Relaxed crystal structures

K3VO3S (P21/m), relaxed in r2SCAN:
{"group": "P2_1/m", "cell": {"a": 6.595, "b": 5.872, "c": 8.769, "beta": 103.12}, "sites": [["K", "2e", 0.1868, 0.25, 0.0313], ["K", "2e", 0.2554, 0.25, 0.4995], ["K", "2e", 0.7194, 0.25, 0.2229], ["V", "2e", 0.8019, 0.25, 0.709], ["O", "2e", 0.6892, 0.25, 0.5157], ["O", "4f", 0.0486, 0.5161, 0.2424], ["S", "2e", 0.5556, 0.25, 0.8474]]}

Ba2CdO2S (P63mc), relaxed in r2SCAN:
{"group": "P6_3mc", "cell": {"a": 4.12, "c": 18.964}, "sites": [["Cd", "2b", "1/3", "2/3", 0], ["S", "2a", 0, 0, 0.0539], ["Ba", "2b", "1/3", "2/3", 0.6784], ["O", "2b", "1/3", "2/3", 0.2352], ["Ba", "2a", 0, 0, 0.342], ["O", "2b", "1/3", "2/3", 0.8888]]}

Ba2CdO2S (R3m), relaxed in r2SCAN:
{"group": "R3m", "cell": {"a": 4.12, "c": 56.894}, "sites": [["Cd", "3a", 0, 0, 0], ["S", "3a", 0, 0, 0.3513], ["Ba", "3a", 0, 0, 0.7262], ["O", "3a", 0, 0, 0.0754], ["Cd", "3a", 0, 0, 0.1125], ["S", "3a", 0, 0, 0.7971], ["Ba", "3a", 0, 0, 0.5053], ["O", "3a", 0, 0, 0.1909], ["Ba", "3a", 0, 0, 0.893], ["O", "3a", 0, 0, 0.5784], ["Ba", "3a", 0, 0, 0.2806], ["O", "3a", 0, 0, 0.9629]]}
